Relaxed structures: Bi10Se3

In Bi10Se3, one Se atom in 12 (3-fold site) was replaced by P, Cl or Te. All runs used one cell of 52 atoms, in which the atoms and the lattice relaxed.

Bi10Se3 (R-3m), relaxed in r2SCAN+D3(BJ):
{"group": "R-3m", "cell": {"a": 4.401, "c": 76.179}, "sites": [["Bi", "6c", 0, 0, 0.0732], ["Bi", "6c", 0, 0, 0.1501], ["Bi", "6c", 0, 0, 0.2385], ["Bi", "6c", 0, 0, 0.3101], ["Bi", "6c", 0, 0, 0.4618], ["Se", "3a", 0, 0, 0], ["Se", "6c", 0, 0, 0.3753]]}

Bi10Se3 (R-3m), relaxed in rVV10:
{"group": "R-3m", "cell": {"a": 4.498, "c": 76.346}, "sites": [["Bi", "6c", 0, 0, 0.0729], ["Bi", "6c", 0, 0, 0.1503], ["Bi", "6c", 0, 0, 0.2383], ["Bi", "6c", 0, 0, 0.3098], ["Bi", "6c", 0, 0, 0.4616], ["Se", "3a", 0, 0, 0], ["Se", "6c", 0, 0, 0.376]]}

Bi10Se3 (R-3m), relaxed in r2SCAN+D3(BJ)-ATM:
{"group": "R-3m", "cell": {"a": 4.405, "c": 76.506}, "sites": [["Bi", "6c", 0, 0, 0.0732], ["Bi", "6c", 0, 0, 0.1501], ["Bi", "6c", 0, 0, 0.2385], ["Bi", "6c", 0, 0, 0.3101], ["Bi", "6c", 0, 0, 0.4618], ["Se", "3a", 0, 0, 0], ["Se", "6c", 0, 0, 0.3751]]}

Bi10Se3 (R-3m), relaxed in HSE06+D3(BJ):
{"group": "R-3m", "cell": {"a": 4.336, "c": 73.37}, "sites": [["Bi", "6c", 0, 0, 0.0729], ["Bi", "6c", 0, 0, 0.1506], ["Bi", "6c", 0, 0, 0.2378], ["Bi", "6c", 0, 0, 0.3097], ["Bi", "6c", 0, 0, 0.4614], ["Se", "3a", 0, 0, 0], ["Se", "6c", 0, 0, 0.3764]]}

P substituting for Se (3-fold site) in Bi10Se3 (R-3m), 1 in 12, relaxed in r2SCAN+D3(BJ):
{"group": "R3m", "cell": {"a": 8.753, "c": 76.687}, "sites": [["Bi", "3a", 0, 0, 0.0379], ["Bi", "3a", 0, 0, 0.1902], ["Bi", "3a", 0, 0, 0.261], ["Bi", "3a", 0, 0, 0.3497], ["Bi", "3a", 0, 0, 0.4266], ["Bi", "3a", 0, 0, 0.5731], ["Bi", "3a", 0, 0, 0.6497], ["Bi", "3a", 0, 0, 0.7385], ["Bi", "3a", 0, 0, 0.8099], ["Bi", "3a", 0, 0, 0.9617], ["Bi", "9b", 0.0005, 0.5002, 0.3496], ["Bi", "9b", 0.0006, 0.5003, 0.7383], ["Bi", "9b", 0.0008, 0.5004, 0.9615], ["Bi", "9b", 0.0023, 0.5011, 0.5728], ["Bi", "9b", 0.1669, 0.3337, 0.9833], ["Bi", "9b", 0.1669, 0.3337, 0.5947], ["Bi", "9b", 0.1669, 0.3339, 0.3714], ["Bi", "9b", 0.1673, 0.3347, 0.7602], ["Bi", "9b", 0.1695, 0.3389, 0.1439], ["Bi", "9b", 0.1759, 0.3518, 0.5247], ["P", "3a", 0, 0, 0.8764], ["Se", "3a", 0, 0, 0.1249], ["Se", "3a", 0, 0, 0.499], ["Se", "9b", 0.0015, 0.5007, 0.5001], ["Se", "9b", 0.0038, 0.5019, 0.8758], ["Se", "9b", 0.1672, 0.3345, 0.4577]]}

P substituting for Se (3-fold site) in Bi10Se3 (R-3m), 1 in 12, relaxed in rVV10:
{"group": "R3m", "cell": {"a": 8.95, "c": 76.706}, "sites": [["Bi", "3a", 0, 0, 0.0732], ["Bi", "3a", 0, 0, 0.1504], ["Bi", "3a", 0, 0, 0.2387], ["Bi", "3a", 0, 0, 0.3097], ["Bi", "3a", 0, 0, 0.4618], ["Bi", "3a", 0, 0, 0.5385], ["Bi", "3a", 0, 0, 0.6905], ["Bi", "3a", 0, 0, 0.7616], ["Bi", "3a", 0, 0, 0.85], ["Bi", "3a", 0, 0, 0.9271], ["Bi", "9b", 0.0003, 0.5001, 0.2383], ["Bi", "9b", 0.0005, 0.5002, 0.8498], ["Bi", "9b", 0.0009, 0.5004, 0.4616], ["Bi", "9b", 0.0017, 0.5008, 0.0729], ["Bi", "9b", 0.0054, 0.5027, 0.6898], ["Bi", "9b", 0.0175, 0.5088, 0.3085], ["Bi", "9b", 0.1669, 0.3339, 0.4839], ["Bi", "9b", 0.167, 0.334, 0.0953], ["Bi", "9b", 0.1671, 0.3343, 0.872], ["Bi", "9b", 0.1679, 0.3357, 0.2607], ["P", "3a", 0, 0, 0.6233], ["Se", "3a", 0, 0, 0.0009], ["Se", "3a", 0, 0, 0.3759], ["Se", "9b", 0.0013, 0.5006, 0.3764], ["Se", "9b", 0.167, 0.334, 0.3334], ["Se", "9b", 0.1681, 0.3362, 0.957]]}

P substituting for Se (3-fold site) in Bi10Se3 (R-3m), 1 in 12, relaxed in r2SCAN+D3(BJ)-ATM:
{"group": "R3m", "cell": {"a": 8.76, "c": 77.019}, "sites": [["Bi", "3a", 0, 0, 0.0379], ["Bi", "3a", 0, 0, 0.1902], ["Bi", "3a", 0, 0, 0.2609], ["Bi", "3a", 0, 0, 0.3498], ["Bi", "3a", 0, 0, 0.4266], ["Bi", "3a", 0, 0, 0.5731], ["Bi", "3a", 0, 0, 0.6497], ["Bi", "3a", 0, 0, 0.7386], ["Bi", "3a", 0, 0, 0.81], ["Bi", "3a", 0, 0, 0.9617], ["Bi", "9b", 0.0004, 0.5002, 0.3497], ["Bi", "9b", 0.0006, 0.5003, 0.7384], ["Bi", "9b", 0.0008, 0.5004, 0.9615], ["Bi", "9b", 0.0022, 0.5011, 0.5728], ["Bi", "9b", 0.1669, 0.3337, 0.9832], ["Bi", "9b", 0.1669, 0.3338, 0.5946], ["Bi", "9b", 0.1669, 0.3339, 0.3713], ["Bi", "9b", 0.1674, 0.3347, 0.7601], ["Bi", "9b", 0.1695, 0.3391, 0.1439], ["Bi", "9b", 0.176, 0.352, 0.5246], ["P", "3a", 0, 0, 0.8762], ["Se", "3a", 0, 0, 0.125], ["Se", "3a", 0, 0, 0.499], ["Se", "9b", 0.0019, 0.5009, 0.5001], ["Se", "9b", 0.0041, 0.502, 0.8757], ["Se", "9b", 0.1672, 0.3345, 0.4578]]}

P substituting for Se (3-fold site) in Bi10Se3 (R-3m), 1 in 12, relaxed in HSE06+D3(BJ):
{"group": "R3m", "cell": {"a": 8.624, "c": 73.791}, "sites": [["Bi", "3a", 0, 0, 0.0383], ["Bi", "3a", 0, 0, 0.1904], ["Bi", "3a", 0, 0, 0.2615], ["Bi", "3a", 0, 0, 0.3494], ["Bi", "3a", 0, 0, 0.4268], ["Bi", "3a", 0, 0, 0.5728], ["Bi", "3a", 0, 0, 0.6501], ["Bi", "3a", 0, 0, 0.7379], ["Bi", "3a", 0, 0, 0.8096], ["Bi", "3a", 0, 0, 0.9612], ["Bi", "9b", 0.0008, 0.5004, 0.7376], ["Bi", "9b", 0.0008, 0.5004, 0.3491], ["Bi", "9b", 0.0013, 0.5006, 0.961], ["Bi", "9b", 0.0033, 0.5017, 0.5724], ["Bi", "9b", 0.167, 0.334, 0.5953], ["Bi", "9b", 0.167, 0.3341, 0.9837], ["Bi", "9b", 0.1672, 0.3344, 0.3719], ["Bi", "9b", 0.1675, 0.335, 0.7605], ["Bi", "9b", 0.1693, 0.3385, 0.1436], ["Bi", "9b", 0.1753, 0.3505, 0.525], ["P", "3a", 0, 0, 0.8775], ["Se", "3a", 0, 0, 0.1238], ["Se", "3a", 0, 0, 0.4994], ["Se", "9b", 0.0009, 0.5005, 0.5], ["Se", "9b", 0.0026, 0.5013, 0.8768], ["Se", "9b", 0.1672, 0.3343, 0.4567]]}

Cl substituting for Se (3-fold site) in Bi10Se3 (R-3m), 1 in 12, relaxed in r2SCAN+D3(BJ):
{"group": "R3m", "cell": {"a": 8.835, "c": 75.931}, "sites": [["Bi", "3a", 0, 0, 0.0381], ["Bi", "3a", 0, 0, 0.1896], ["Bi", "3a", 0, 0, 0.2616], ["Bi", "3a", 0, 0, 0.3498], ["Bi", "3a", 0, 0, 0.4266], ["Bi", "3a", 0, 0, 0.573], ["Bi", "3a", 0, 0, 0.65], ["Bi", "3a", 0, 0, 0.7385], ["Bi", "3a", 0, 0, 0.8099], ["Bi", "3a", 0, 0, 0.9617], ["Bi", "9b", 0.0001, 0.5001, 0.0381], ["Bi", "9b", 0.0002, 0.5001, 0.65], ["Bi", "9b", 0.0002, 0.5001, 0.3498], ["Bi", "9b", 0.0003, 0.5001, 0.7383], ["Bi", "9b", 0.0005, 0.5003, 0.2615], ["Bi", "9b", 0.1667, 0.3334, 0.2951], ["Bi", "9b", 0.1669, 0.3337, 0.7601], ["Bi", "9b", 0.167, 0.3341, 0.9065], ["Bi", "9b", 0.1694, 0.3388, 0.5237], ["Bi", "9b", 0.1732, 0.3464, 0.1441], ["Cl", "3a", 0, 0, 0.1264], ["Se", "3a", 0, 0, 0.4984], ["Se", "3a", 0, 0, 0.8757], ["Se", "9b", 0.0029, 0.5014, 0.4999], ["Se", "9b", 0.0041, 0.5021, 0.1248], ["Se", "9b", 0.1667, 0.3333, 0.2083]]}

Cl substituting for Se (3-fold site) in Bi10Se3 (R-3m), 1 in 12, relaxed in rVV10:
{"group": "R3m", "cell": {"a": 9.021, "c": 76.172}, "sites": [["Bi", "3a", 0, 0, 0.0385], ["Bi", "3a", 0, 0, 0.1905], ["Bi", "3a", 0, 0, 0.2616], ["Bi", "3a", 0, 0, 0.3497], ["Bi", "3a", 0, 0, 0.4272], ["Bi", "3a", 0, 0, 0.5731], ["Bi", "3a", 0, 0, 0.6504], ["Bi", "3a", 0, 0, 0.7382], ["Bi", "3a", 0, 0, 0.8101], ["Bi", "3a", 0, 0, 0.9616], ["Bi", "9b", 0.0002, 0.5001, 0.0384], ["Bi", "9b", 0.0009, 0.5004, 0.427], ["Bi", "9b", 0.0049, 0.5025, 0.8094], ["Bi", "9b", 0.0115, 0.5058, 0.1897], ["Bi", "9b", 0.1668, 0.3335, 0.9836], ["Bi", "9b", 0.1668, 0.3336, 0.9063], ["Bi", "9b", 0.1669, 0.3338, 0.6831], ["Bi", "9b", 0.167, 0.3339, 0.295], ["Bi", "9b", 0.167, 0.334, 0.0717], ["Bi", "9b", 0.167, 0.334, 0.5951], ["Cl", "3a", 0, 0, 0.8746], ["Se", "3a", 0, 0, 0.1237], ["Se", "3a", 0, 0, 0.5018], ["Se", "9b", 0.0014, 0.5007, 0.1244], ["Se", "9b", 0.1668, 0.3335, 0.8335], ["Se", "9b", 0.1677, 0.3354, 0.2093]]}

Cl substituting for Se (3-fold site) in Bi10Se3 (R-3m), 1 in 12, relaxed in r2SCAN+D3(BJ)-ATM:
{"group": "R3m", "cell": {"a": 8.841, "c": 76.29}, "sites": [["Bi", "3a", 0, 0, 0.0731], ["Bi", "3a", 0, 0, 0.15], ["Bi", "3a", 0, 0, 0.2385], ["Bi", "3a", 0, 0, 0.31], ["Bi", "3a", 0, 0, 0.4618], ["Bi", "3a", 0, 0, 0.538], ["Bi", "3a", 0, 0, 0.6896], ["Bi", "3a", 0, 0, 0.7616], ["Bi", "3a", 0, 0, 0.8498], ["Bi", "3a", 0, 0, 0.9266], ["Bi", "9b", 0.0001, 0.5001, 0.538], ["Bi", "9b", 0.0001, 0.5001, 0.15], ["Bi", "9b", 0.0002, 0.5001, 0.8498], ["Bi", "9b", 0.0003, 0.5001, 0.2383], ["Bi", "9b", 0.0005, 0.5003, 0.7614], ["Bi", "9b", 0.1667, 0.3334, 0.7951], ["Bi", "9b", 0.1668, 0.3336, 0.26], ["Bi", "9b", 0.1671, 0.3341, 0.4066], ["Bi", "9b", 0.1695, 0.3389, 0.0237], ["Bi", "9b", 0.1733, 0.3467, 0.6441], ["Cl", "3a", 0, 0, 0.6265], ["Se", "3a", 0, 0, 0.3756], ["Se", "3a", 0, 0, 0.9984], ["Se", "9b", 0.0001, 0.5001, 0.3748], ["Se", "9b", 0.0033, 0.5017, 0.9999], ["Se", "9b", 0.0044, 0.5022, 0.625]]}

Cl substituting for Se (3-fold site) in Bi10Se3 (R-3m), 1 in 12, relaxed in HSE06+D3(BJ):
{"group": "R3m", "cell": {"a": 8.724, "c": 72.623}, "sites": [["Bi", "3a", 0, 0, 0.0728], ["Bi", "3a", 0, 0, 0.1508], ["Bi", "3a", 0, 0, 0.238], ["Bi", "3a", 0, 0, 0.31], ["Bi", "3a", 0, 0, 0.4614], ["Bi", "3a", 0, 0, 0.5389], ["Bi", "3a", 0, 0, 0.6902], ["Bi", "3a", 0, 0, 0.7619], ["Bi", "3a", 0, 0, 0.8494], ["Bi", "3a", 0, 0, 0.9275], ["Bi", "9b", 0.0002, 0.5001, 0.1507], ["Bi", "9b", 0.0003, 0.5001, 0.0728], ["Bi", "9b", 0.0004, 0.5002, 0.5388], ["Bi", "9b", 0.0008, 0.5004, 0.9274], ["Bi", "9b", 0.0043, 0.5022, 0.3093], ["Bi", "9b", 0.0118, 0.5059, 0.6895], ["Bi", "9b", 0.1667, 0.3334, 0.0955], ["Bi", "9b", 0.1669, 0.3338, 0.7948], ["Bi", "9b", 0.167, 0.3339, 0.1829], ["Bi", "9b", 0.167, 0.3339, 0.5714], ["Cl", "3a", 0, 0, 0.3746], ["Se", "3a", 0, 0, 0.0015], ["Se", "3a", 0, 0, 0.6235], ["Se", "9b", 0.0013, 0.5007, 0.0001], ["Se", "9b", 0.0018, 0.5009, 0.6239], ["Se", "9b", 0.1671, 0.3342, 0.7096]]}

Te substituting for Se (3-fold site) in Bi10Se3 (R-3m), 1 in 12, relaxed in r2SCAN+D3(BJ):
{"group": "R3m", "cell": {"a": 8.817, "c": 76.438}, "sites": [["Bi", "3a", 0, 0, 0.0383], ["Bi", "3a", 0, 0, 0.1894], ["Bi", "3a", 0, 0, 0.2632], ["Bi", "3a", 0, 0, 0.35], ["Bi", "3a", 0, 0, 0.4266], ["Bi", "3a", 0, 0, 0.5734], ["Bi", "3a", 0, 0, 0.6506], ["Bi", "3a", 0, 0, 0.7382], ["Bi", "3a", 0, 0, 0.8098], ["Bi", "3a", 0, 0, 0.9622], ["Bi", "9b", 0.0005, 0.5003, 0.0383], ["Bi", "9b", 0.0006, 0.5003, 0.4265], ["Bi", "9b", 0.0008, 0.5004, 0.6505], ["Bi", "9b", 0.0016, 0.5008, 0.262], ["Bi", "9b", 0.0019, 0.5009, 0.8095], ["Bi", "9b", 0.0088, 0.5044, 0.189], ["Bi", "9b", 0.1667, 0.3333, 0.6834], ["Bi", "9b", 0.1667, 0.3335, 0.0717], ["Bi", "9b", 0.1668, 0.3337, 0.2957], ["Bi", "9b", 0.1691, 0.3382, 0.9076], ["Se", "3a", 0, 0, 0.124], ["Se", "3a", 0, 0, 0.4986], ["Se", "9b", 0.168, 0.336, 0.4577], ["Se", "9b", 0.1683, 0.3365, 0.2081], ["Se", "9b", 0.1687, 0.3375, 0.8329], ["Te", "3a", 0, 0, 0.877]]}

Te substituting for Se (3-fold site) in Bi10Se3 (R-3m), 1 in 12, relaxed in rVV10:
{"group": "R3m", "cell": {"a": 9.011, "c": 76.625}, "sites": [["Bi", "3a", 0, 0, 0.0732], ["Bi", "3a", 0, 0, 0.1508], ["Bi", "3a", 0, 0, 0.238], ["Bi", "3a", 0, 0, 0.3095], ["Bi", "3a", 0, 0, 0.4619], ["Bi", "3a", 0, 0, 0.5385], ["Bi", "3a", 0, 0, 0.6899], ["Bi", "3a", 0, 0, 0.7633], ["Bi", "3a", 0, 0, 0.8498], ["Bi", "3a", 0, 0, 0.9269], ["Bi", "9b", 0.0005, 0.5002, 0.5385], ["Bi", "9b", 0.0007, 0.5003, 0.9267], ["Bi", "9b", 0.0009, 0.5005, 0.1506], ["Bi", "9b", 0.0018, 0.5009, 0.3091], ["Bi", "9b", 0.0018, 0.5009, 0.7622], ["Bi", "9b", 0.009, 0.5045, 0.6894], ["Bi", "9b", 0.1667, 0.3334, 0.1833], ["Bi", "9b", 0.1668, 0.3336, 0.5715], ["Bi", "9b", 0.167, 0.3339, 0.7955], ["Bi", "9b", 0.1692, 0.3383, 0.4073], ["Se", "3a", 0, 0, 0.6233], ["Se", "3a", 0, 0, 0.9986], ["Se", "9b", 0.1678, 0.3355, 0.957], ["Se", "9b", 0.1678, 0.3356, 0.709], ["Se", "9b", 0.1683, 0.3366, 0.3329], ["Te", "3a", 0, 0, 0.3774]]}

Te substituting for Se (3-fold site) in Bi10Se3 (R-3m), 1 in 12, relaxed in r2SCAN+D3(BJ)-ATM:
{"group": "R3m", "cell": {"a": 8.825, "c": 76.765}, "sites": [["Bi", "3a", 0, 0, 0.0378], ["Bi", "3a", 0, 0, 0.1902], ["Bi", "3a", 0, 0, 0.2617], ["Bi", "3a", 0, 0, 0.3495], ["Bi", "3a", 0, 0, 0.4265], ["Bi", "3a", 0, 0, 0.5734], ["Bi", "3a", 0, 0, 0.6499], ["Bi", "3a", 0, 0, 0.7369], ["Bi", "3a", 0, 0, 0.8107], ["Bi", "3a", 0, 0, 0.9617], ["Bi", "9b", 0.0001, 0.5001, 0.2616], ["Bi", "9b", 0.0002, 0.5001, 0.0376], ["Bi", "9b", 0.0047, 0.5024, 0.4258], ["Bi", "9b", 0.1667, 0.3335, 0.9831], ["Bi", "9b", 0.1669, 0.3338, 0.2951], ["Bi", "9b", 0.167, 0.3339, 0.9068], ["Bi", "9b", 0.1671, 0.3342, 0.6829], ["Bi", "9b", 0.1675, 0.335, 0.0714], ["Bi", "9b", 0.1676, 0.3352, 0.5238], ["Bi", "9b", 0.1711, 0.3422, 0.1444], ["Se", "3a", 0, 0, 0.5014], ["Se", "3a", 0, 0, 0.8759], ["Se", "9b", 0.0027, 0.5013, 0.8755], ["Se", "9b", 0.0032, 0.5016, 0.1254], ["Se", "9b", 0.0043, 0.5021, 0.5005], ["Te", "3a", 0, 0, 0.1232]]}

Te substituting for Se (3-fold site) in Bi10Se3 (R-3m), 1 in 12, relaxed in HSE06+D3(BJ):
{"group": "R3m", "cell": {"a": 8.683, "c": 73.657}, "sites": [["Bi", "3a", 0, 0, 0.0731], ["Bi", "3a", 0, 0, 0.1513], ["Bi", "3a", 0, 0, 0.2375], ["Bi", "3a", 0, 0, 0.3095], ["Bi", "3a", 0, 0, 0.4616], ["Bi", "3a", 0, 0, 0.5387], ["Bi", "3a", 0, 0, 0.6899], ["Bi", "3a", 0, 0, 0.7641], ["Bi", "3a", 0, 0, 0.8494], ["Bi", "3a", 0, 0, 0.927], ["Bi", "9b", 0.0007, 0.5003, 0.9268], ["Bi", "9b", 0.0007, 0.5003, 0.5387], ["Bi", "9b", 0.0011, 0.5005, 0.1509], ["Bi", "9b", 0.0015, 0.5007, 0.7625], ["Bi", "9b", 0.0017, 0.5009, 0.3091], ["Bi", "9b", 0.0083, 0.5042, 0.6894], ["Bi", "9b", 0.1668, 0.3336, 0.183], ["Bi", "9b", 0.1669, 0.3338, 0.5711], ["Bi", "9b", 0.1674, 0.3347, 0.7953], ["Bi", "9b", 0.1702, 0.3404, 0.4073], ["Se", "3a", 0, 0, 0.6229], ["Se", "3a", 0, 0, 0.9985], ["Se", "9b", 0.168, 0.336, 0.7093], ["Se", "9b", 0.168, 0.3361, 0.9566], ["Se", "9b", 0.1684, 0.3368, 0.3329], ["Te", "3a", 0, 0, 0.378]]}
